Relaxed structures: amorphous Ca56La24Zr20

A learned potential made each cell by melting and quenching, and DFT then relaxed it at 0 K.

A cell of the glass, with its volume free (Ca56La24Zr20), relaxed in r2SCAN:
100
Lattice="15.598 0 0 0 15.598 0 0 0 15.598" pbc="T T T"
Ca 4.088 5.007 0.246
Ca 11.47 2.424 0.294
Ca 10.003 8.507 0.305
La 7.623 3.316 0.376
Zr 7.079 6.754 0.583
La 2.103 14.418 0.588
La 2.789 8.822 0.679
Ca 13.731 14.818 0.72
La 6.033 9.984 0.753
Ca 0.051 2.651 1.225
Zr 0.383 11.568 1.288
Ca 4.954 1.185 1.614
Zr 9.567 5.591 1.799
Ca 0.55 6.249 2.036
La 13.627 9.026 2.282
La 3.46 12.195 2.583
Ca 9.535 11.117 2.664
Zr 13.079 11.956 2.914
Ca 10.794 14.545 2.856
Zr 6.833 4.877 2.956
La 4.772 7.498 3.131
Zr 0.122 13.59 3.233
La 9.13 2.194 3.29
Ca 6.994 13.888 3.294
Ca 12.649 4.412 3.386
Zr 7.878 7.585 3.38
Ca 3.106 4.283 3.723
Ca 1.913 0.882 3.806
La 13.733 0.724 3.949
La 10.963 8.035 3.911
Ca 1.332 9.345 3.871
Zr 9.425 5.261 4.66
Ca 5.957 2.204 5.049
Ca 6.085 10.225 5.189
Zr 14.919 11.547 5.317
Ca 14.288 7.088 5.44
Zr 12.431 10.115 5.482
Zr 12.668 13.411 5.536
Ca 4.254 14.717 5.704
Zr 11.493 1.949 5.757
Zr 0.26 14.503 5.838
La 6.363 5.859 6.139
La 9.258 15.367 6.089
Ca 2.426 11.797 6.181
La 9.756 11.868 6.247
La 14.945 2.843 6.283
Ca 2.549 6.978 6.385
Zr 8.796 3.076 6.532
Ca 9.225 8.226 6.874
Ca 3.096 2.941 7.308
La 11.677 4.768 7.253
Zr 13.393 0 7.363
La 15.323 9.791 7.959
Zr 12.566 11.62 7.994
Zr 15.311 13.075 8.085
Ca 6.483 12.326 8.237
Ca 6.714 0.474 8.361
Zr 0.532 0.621 8.356
Ca 15.303 5.581 8.611
Ca 12.3 8.199 8.777
La 10.209 1.862 8.94
Ca 3.382 9.702 8.9
La 10.765 14.062 8.935
Ca 3.006 13.978 9.083
Ca 6.767 3.888 9.263
Ca 6.485 8.106 9.485
La 13.512 1.993 9.849
Ca 3.371 5.886 9.921
Ca 9.489 10.61 10.124
Ca 9.505 5.9 10.217
La 14.221 14.411 10.465
Ca 4.028 1.634 10.569
La 0.998 3.239 10.802
Ca 15.551 7.908 11.224
Ca 1.347 11.501 11.226
Zr 0.899 0.241 11.318
Ca 13.175 11.202 11.282
Ca 7.783 14.396 11.465
Ca 12.849 4.973 11.656
Ca 5.488 11.293 11.905
La 9.673 2.283 12.295
Ca 5.885 4.971 12.64
Ca 11.586 8.32 12.675
Ca 3.466 14.255 12.704
Ca 3.537 8.362 12.83
Ca 11.514 14.614 12.835
Ca 7.59 8.29 13.007
Ca 14.227 1.815 13.439
Ca 6.17 1.379 13.463
Ca 15.447 13.329 13.709
Ca 0.829 5.494 13.857
Ca 8.887 11.691 13.947
La 9.381 5.028 14.018
Ca 2.504 1.976 14.055
La 15.354 9.391 14.617
Zr 2.747 11.429 14.865
Ca 12.338 11.507 15.218
Ca 5.711 13.474 15.268
Ca 8.894 15.316 15.429
Ca 12.937 6 15.468

A cell of the glass, with its volume free (Ca56La24Zr20), relaxed in r2SCAN:
100
Lattice="15.5864 0 0 0 15.5864 0 0 0 15.5864" pbc="T T T"
Ca 1.708 2.99 0.008
Ca 10.997 0.791 0.276
Ca 14.19 9.747 0.393
La 3.145 15.069 0.54
Ca 11.034 6.747 0.581
Ca 5.541 12.159 0.574
La 7.216 4.992 0.877
Ca 12.652 13.202 0.98
Zr 5.073 2.204 1.21
Ca 8.68 13.995 1.304
La 13.448 3.425 1.412
Ca 1.734 11.659 1.821
Ca 1.477 7.519 1.892
Ca 15.339 0.063 2.01
Zr 10.2 3.713 2.156
Zr 8.049 1.872 2.266
Ca 4.734 8.812 2.459
Zr 5.551 15.234 2.646
La 8.18 7.924 2.757
La 4.072 4.772 2.905
Ca 13.873 6.754 3.196
Ca 11.36 9.684 3.195
La 0.491 3.683 3.311
Zr 3.175 1.382 3.44
La 7.951 11.315 3.66
La 11.956 0.515 3.773
Zr 10.76 6.135 4.008
Ca 14.462 12.141 4.002
Zr 7.967 4.65 4.147
La 4.403 12.582 4.06
Zr 5.97 2.09 4.306
La 10.68 13.182 4.286
Zr 12.29 3.673 4.452
Zr 7.764 15.051 4.515
Ca 1.891 9.836 5.046
Zr 9.316 2.058 5.13
La 1.529 14.583 5.089
Ca 1.44 6.319 5.747
La 14.864 1.743 5.8
Ca 5.353 6.357 5.782
La 9.312 7.755 5.834
Ca 5.839 9.713 5.925
Zr 4.641 15.27 5.854
La 3.122 2.881 6.087
Ca 13.318 9.221 6.133
Zr 10.017 4.578 6.615
Zr 6.823 13.05 6.579
Zr 11.904 1.936 6.777
La 13.152 5.324 6.839
Zr 9.761 14.663 6.806
Zr 3.672 12.387 6.93
La 13.297 14.224 6.93
La 7.007 3.497 7.228
Ca 9.891 11.19 7.336
Zr 6.996 0.287 7.471
Ca 0.412 11.704 7.784
La 1.763 15.362 8.392
Ca 3.337 8.802 8.451
Ca 0.797 4.002 8.573
La 9.557 1.502 8.752
Ca 7.658 7.021 8.936
Ca 15.399 7.911 8.902
Zr 4.985 13.961 8.877
Ca 11.285 7.726 9.104
La 6.547 10.99 9.129
La 4.249 1.725 9.193
Ca 4.195 5.308 9.298
Zr 8.139 13.68 9.294
Ca 12.956 10.847 9.631
Ca 13.53 1.677 9.746
Ca 10.714 4.425 10.041
Ca 11.329 14.027 9.981
Ca 2.788 11.681 10.599
Ca 15.083 13.867 10.838
Ca 7.302 3.653 11.044
Ca 14.018 5.384 11.134
La 6.732 15.573 11.13
Ca 9.304 10.274 11.432
Ca 5.367 8.239 11.68
Ca 1.078 2.575 11.851
Ca 1.951 6.482 11.885
Ca 10.43 1.162 12.142
Ca 15.533 9.743 12.171
Ca 3.123 15.076 12.217
Ca 5.886 12.209 12.549
Ca 12.229 8.2 12.825
Ca 8.807 6.453 12.948
Ca 12.596 12.175 13.109
Ca 4.574 3.106 13.198
Ca 9.185 13.631 13.238
Ca 14.093 0.655 13.848
Ca 11.776 4.078 13.785
Ca 0.573 12.958 14.282
Ca 2.98 9.779 14.366
La 6.324 0.227 14.504
La 8.392 2.693 14.666
Ca 15.103 6.092 14.747
Ca 6.891 8.938 14.95
Ca 4.085 6.208 14.986
Ca 10.016 10.57 15.507

A cell of the glass, with its volume free (Ca56La24Zr20), relaxed in r2SCAN:
100
Lattice="15.561 0 0 0 15.561 0 0 0 15.561" pbc="T T T"
Ca 7.702 14.41 0.07
Ca 8.64 5.416 1.321
Ca 4.521 4.388 1.428
Ca 0.545 6.497 1.722
Ca 13.093 9.121 1.676
Ca 4.57 0.349 1.76
Ca 9.656 11.66 1.9
Ca 13.304 12.999 1.852
La 1.237 14.62 2.108
Ca 13.549 1.251 2.29
Ca 4.167 11.768 2.394
Ca 7.693 2.048 2.485
Ca 1.308 2.856 2.454
Ca 12.688 5.036 2.598
Ca 6.969 9.046 2.947
Ca 10.345 15.15 3.13
Ca 3.587 8.117 3.296
Ca 0.692 10.797 3.459
Ca 10.467 7.745 3.937
Ca 6.881 13.84 3.893
Ca 6.698 5.363 4.517
Ca 10.175 3.666 4.843
Ca 4.458 2.16 4.923
La 3.065 14.095 4.945
La 14.502 7.609 4.978
Ca 12.009 11.179 4.966
Ca 2.565 5.355 5.224
Ca 14.693 13.716 5.239
La 0.995 1.012 5.549
La 14.643 4.065 5.477
Ca 8.369 10.716 5.669
Ca 12.328 1.072 5.976
La 7.822 1.356 6.326
La 4.663 11.187 6.287
Zr 12.023 5.771 6.499
La 1.854 8.777 6.583
La 9.616 13.938 6.586
La 5.251 7.949 6.888
La 8.776 7.323 7.217
Zr 12.055 8.383 7.157
Zr 6.418 13.889 7.252
Ca 14.469 10.569 7.672
La 3.679 0.316 8.015
Ca 1.806 3.475 8.115
Ca 5.907 4.266 8.232
Ca 1.604 12.745 8.318
Ca 12.8 13.767 8.347
Ca 14.84 6.639 8.386
Zr 9.508 4.057 8.52
La 12.651 3.534 8.583
Zr 6.879 11.041 8.629
Ca 10.562 11.125 8.571
Ca 15.174 0.606 8.861
La 10.028 0.886 9.302
Zr 10.982 6.705 9.412
Zr 3.828 10.029 9.409
Zr 4.905 13.041 9.549
La 6.508 0.745 9.758
Ca 3.051 6.47 9.789
Zr 6.166 8.302 9.818
Zr 8.12 13.502 9.909
Zr 8.846 9.093 10.233
Zr 8.166 5.978 10.375
La 12.744 9.342 10.791
La 0.75 9.283 10.886
Ca 4.078 2.768 11.211
Zr 7.888 3.124 11.153
Zr 10.608 4.402 11.36
La 11.039 13.529 11.431
Ca 2.258 15.073 11.449
Ca 0.43 3.018 11.513
Ca 14.631 12.73 11.467
Zr 5.877 10.906 11.566
Ca 13.731 5.841 11.7
Ca 12.582 1.347 11.933
Zr 8.939 0.213 12.155
Zr 10.264 7.45 12.225
Zr 4.367 8.468 12.203
La 2.745 11.392 12.225
La 5.923 14.486 12.527
La 8.8 11.597 12.634
La 5.711 5.475 12.706
Zr 7.376 8.331 12.7
Zr 8.607 5.307 13.413
Ca 2.173 5.777 13.653
Ca 14.87 8.319 14.034
Ca 12.162 10.909 14.054
Ca 6.619 2.254 14.274
Ca 15.055 15.359 14.368
Ca 2.666 1.829 14.571
Ca 11.853 6.123 14.806
La 3.599 13.482 14.802
Ca 11.271 14.511 14.831
Ca 10.434 2.566 14.869
Ca 14.588 3.601 14.943
La 6.021 10.947 14.897
Ca 0.214 11.797 15.056
Ca 9.382 8.688 15.404
Ca 2.7 9.296 15.379
Ca 5.748 7.391 15.553

A cell of the glass, with its volume free (Ca56La24Zr20), relaxed in r2SCAN:
100
Lattice="15.5206 0 0 0 15.5206 0 0 0 15.5206" pbc="T T T"
Ca 4.673 13.631 0.272
Ca 9.557 2.781 0.449
La 9.934 8.836 0.426
Zr 5.124 6.213 0.508
La 0.72 14.555 0.616
La 1.178 10.324 0.659
Zr 8.088 6.216 0.888
Zr 3.366 1.636 0.975
La 13.893 8.61 0.961
Zr 5.839 3.396 1.442
Ca 11.681 12.068 1.463
Zr 11.124 6.04 1.792
Zr 2.848 7.709 2.205
Ca 6.547 8.958 2.17
Ca 8.03 12.293 2.282
La 12.725 2.625 2.512
La 3.093 4.784 2.528
Ca 6.401 0.251 2.581
Ca 3.816 11.14 2.722
Ca 15.115 5.759 3.049
Ca 0.675 1.999 3.078
La 15.165 11.993 3.107
Ca 10.04 15.453 3.07
La 13.566 14.994 3.189
Ca 2.727 14.49 3.565
Zr 9.358 7.258 3.713
La 6.022 5.844 3.816
La 12.346 8.913 3.819
Ca 8.918 3.83 3.886
La 1.051 8.988 4.012
Ca 4.1 2.253 4.604
Ca 12.058 5.203 5.04
La 8.799 10.01 5.12
Ca 11.485 12.676 5.172
Ca 5.999 13.031 5.366
Ca 4.724 8.937 5.458
Ca 2.654 5.876 5.89
Ca 7.835 0.991 5.993
Ca 12.002 1.396 6.049
Ca 15.516 14.875 6.14
Zr 7.673 7.094 6.226
Ca 0.095 3.231 6.333
Ca 2.446 11.843 6.26
Ca 14.801 7.135 6.66
Ca 5.96 4.016 6.984
Ca 14.222 10.807 6.953
Ca 10.887 7.813 7.184
Ca 3.602 15.41 7.319
Ca 9.36 4.464 7.65
Ca 8.907 13.502 7.688
La 7.081 10.173 7.911
Ca 12.757 13.978 8.479
Ca 4.881 6.962 8.585
Ca 13.031 4.297 8.803
Ca 1.893 9.378 8.906
Ca 3.082 3.102 9.048
Ca 6.443 0.872 9.409
Ca 10.415 1.37 9.41
La 10.635 10.674 9.402
Ca 1.088 13.299 9.413
Zr 8.248 7.787 9.482
Ca 5.121 12.768 9.572
Ca 15.121 1.492 9.789
La 1.003 5.842 9.752
Ca 13.314 7.863 9.93
Ca 6.929 4.691 10.639
Ca 14.075 11.232 10.936
Zr 2.919 0.198 11.007
La 5.206 9.365 11.116
Zr 8.051 10.318 11.098
La 10.485 5.506 11.196
Ca 8.564 13.688 11.22
Zr 10.16 8.356 11.789
Ca 12.112 14.466 11.954
Zr 4.83 2.222 12.058
Ca 3.756 5.994 12.154
Zr 1.94 2.765 12.334
La 15.176 4.849 12.314
Zr 5.48 14.854 12.415
Ca 8.548 1.89 12.472
Ca 0.898 8.732 12.596
Ca 12.291 2.664 12.703
La 0.276 15.077 12.711
Ca 2.768 12.341 12.79
La 7.315 7.461 13.184
Ca 10.708 11.274 13.25
La 12.738 7.905 13.363
Zr 3.197 0.419 13.931
Ca 6.984 11.362 14.063
Zr 7.082 4.328 14.366
Zr 10.067 5.743 14.362
Ca 14.19 11.948 14.446
Zr 4.146 3.744 14.478
Zr 6.008 1.329 14.78
Ca 4.158 9.144 14.778
Ca 8.877 14.528 14.888
La 0.091 2.43 15.073
La 1.392 5.985 15.187
Ca 12.579 0.02 15.343
La 13.23 4.885 15.466

A cell of the glass, with its volume free (Ca56La24Zr20), relaxed in r2SCAN:
100
Lattice="15.5696 0 0 0 15.5696 0 0 0 15.5696" pbc="T T T"
Zr 14.759 14.564 0.017
Zr 4.604 0.802 0.07
Zr 5.265 13.273 0.134
Zr 2.196 14.092 0.343
Ca 10.007 9.411 0.701
La 11.596 15.432 0.754
La 0.474 1.761 0.936
Zr 9.766 3.895 1.023
La 7.892 6.101 1.104
La 12.437 12.287 1.086
Ca 15.075 5.317 1.276
Zr 7.431 15.316 1.4
Ca 14.241 8.873 1.803
Zr 7.106 2.852 2.073
La 2.971 11.422 2.114
Ca 7.585 11.61 2.111
Ca 5.29 8.624 2.449
Zr 9.596 1.468 2.69
Ca 2.716 5.794 2.738
Ca 3.833 2.397 2.906
La 4.834 14.241 2.945
La 15.284 12.284 2.976
Ca 12.538 3.278 3.079
Ca 11.299 6.648 3.143
Ca 13.714 15.512 3.446
Ca 1.767 15.14 3.651
Ca 9.938 13.698 3.817
Ca 1.574 8.912 4.211
Ca 11.758 10.241 4.182
La 6.973 0.744 4.583
La 9.086 4.074 4.561
Ca 0.396 3.155 4.654
Ca 5.688 5.26 4.803
Ca 8.287 8.436 4.912
Ca 14.446 6.521 5.187
Ca 6.544 12.214 5.369
Ca 11.021 0.989 5.914
Ca 4.804 9.142 6.128
Ca 2.325 12.197 6.121
Ca 13.022 13.265 6.335
La 3.577 2.172 6.442
Ca 14.615 9.962 6.748
Ca 2.38 5.942 6.787
Ca 0.522 15.5 6.806
Ca 11.308 7.658 7.206
Ca 9.834 11.287 7.231
La 4.546 14.979 7.171
Ca 12.315 4.136 7.294
Ca 8.337 14.689 7.637
Ca 6.939 2.818 7.872
Ca 5.667 6.525 8.527
Ca 0.251 3.47 8.612
Ca 2.242 9.248 8.735
Ca 13.407 0.801 8.978
Ca 6.261 11.69 8.99
Ca 14.694 6.886 9.41
Ca 10.002 1.665 9.553
Ca 8.45 8.748 9.552
Ca 15.215 12.82 9.562
Ca 9.287 5.093 9.744
Ca 3.786 3.445 9.771
Ca 11.363 13.596 9.767
Ca 12.583 10.164 9.94
La 5.563 0.184 10.331
Ca 1.863 0.323 10.251
Ca 3.242 12.461 10.586
La 8.174 13.928 11.211
La 12.694 3.656 11.518
Ca 2.581 6.381 11.485
Ca 11.474 7.174 11.504
Ca 5.102 9.105 11.54
La 6.417 4.979 11.876
Zr 7.749 2.063 12.109
Ca 0.621 9.976 12.145
La 14.335 0.466 12.392
La 0.635 3.251 12.446
La 9.506 10.721 12.513
La 10.892 0.503 12.722
Zr 4.612 2.071 12.861
Zr 6.201 12.31 12.942
Ca 12.876 12.865 13.072
Zr 0.794 13.377 13.237
Ca 14.926 6.417 13.339
La 8.354 7.345 13.311
Zr 3.931 14.392 13.287
Zr 9.449 4.062 13.372
Zr 1.796 0.65 13.666
Zr 6.707 15.406 13.765
Ca 12.997 9.521 14
Zr 3.189 11.613 14.197
Zr 6.639 3.224 14.711
Ca 4.856 6.524 14.747
La 6.408 9.906 14.703
La 9.139 13.309 14.706
La 12.853 2.739 14.917
Zr 9.061 1.445 15.057
La 2.862 3.662 15.056
Ca 11.653 6.224 15.09
Ca 1.897 8.454 15.534
Zr 0.249 11.614 15.453

A cell of the glass, with its volume free (Ca56La24Zr20), relaxed in r2SCAN:
100
Lattice="15.5801 0 0 0 15.5801 0 0 0 15.5801" pbc="T T T"
Ca 0.147 4.241 0.041
Ca 15.254 13.457 0.262
La 10.464 6.935 0.441
Ca 5.708 11.429 0.37
Ca 2.074 7.5 0.751
Ca 11.914 10.525 0.875
Ca 9.071 13.029 1.136
La 12.482 4.329 1.441
La 0.845 1.036 1.504
Zr 3.498 2.288 1.738
Ca 2.385 11.007 1.834
Ca 6.177 15.183 1.935
Zr 6.589 3.223 1.95
Ca 14.174 7.622 2.056
Ca 8.456 9.493 2.14
Zr 9.44 3.903 2.221
Zr 7.649 6.213 2.428
Zr 12.368 1.255 2.524
La 12.32 13.756 2.571
Ca 1.307 4.784 3.202
La 4.683 5.234 3.238
La 4.63 8.411 3.393
La 9.303 0.882 3.619
Zr 10.561 6.205 3.558
Ca 2.961 14.322 3.563
Zr 14.861 15.1 3.747
Zr 14.371 2.75 3.845
Ca 14.981 11.345 3.774
Ca 5.998 11.813 4.16
Ca 11.788 9.378 4.356
Zr 1.474 1.737 4.525
Zr 11.347 3.306 4.544
Ca 4.829 1.812 4.723
La 9.965 12.665 4.67
La 1.594 7.873 4.937
La 7.739 4.296 5.107
Zr 11.948 0.254 5.398
Ca 8.232 8.416 5.448
La 13.588 6.171 5.456
La 2.501 11.023 5.997
Ca 7.016 14.9 5.952
Zr 0.958 14.167 6.224
Zr 14.763 1.004 6.38
Zr 0.212 3.855 6.474
La 13.42 13.155 6.592
Ca 3.507 4.644 6.665
Zr 12.818 3.451 7.087
Ca 5.145 8.195 7.108
Zr 2.182 1.271 7.217
Ca 10.436 6.121 7.153
Ca 14.675 9.492 7.259
La 9.551 1.766 7.624
La 3.694 13.934 7.626
La 10.105 13.986 7.635
Ca 10.977 10.354 7.791
Ca 6.954 11.595 7.766
Ca 5.519 2.024 8.427
Zr 12.545 0.476 8.46
Zr 0.66 12.321 8.66
Ca 2.135 7.222 8.794
Ca 7.192 5.335 8.927
La 14.785 5.424 9.046
Zr 0.573 15.174 9.1
Zr 14.588 2.347 9.165
Ca 3.335 10.593 9.597
Ca 8.312 8.885 9.712
La 11.386 3.708 9.84
Ca 7.308 14.797 9.84
La 1.93 2.931 9.857
Ca 12.243 7.614 9.944
La 13.426 12.494 10.249
La 15.477 9.486 10.81
Ca 9.677 12.22 10.893
Ca 3.796 15.343 11.073
La 11.099 0.394 11.193
Ca 5.314 7.803 11.479
Ca 8.14 2.484 11.558
La 14.536 15.543 11.619
Ca 4.854 4.158 11.799
Ca 5.804 11.784 11.789
Ca 9.324 6.488 12.095
Ca 1.257 12.832 12.058
Ca 14.507 3.61 12.243
Ca 1.75 6.372 12.584
Ca 11.886 9.878 12.64
Ca 7.787 14.207 13.519
Ca 1.846 1.639 13.608
Ca 13.567 6.844 13.64
Ca 3.075 9.941 13.601
Ca 11.221 3.752 13.668
Ca 8.473 9.945 13.863
Ca 11.853 13.431 13.944
Ca 5.656 1.456 14.413
Ca 15.129 10.078 14.607
Ca 7.692 4.645 14.757
Ca 13.44 1.099 14.963
Ca 3.394 14.088 15.027
La 3.912 4.379 15.402
Ca 5.76 7.684 15.396
Ca 9.577 1.159 15.55
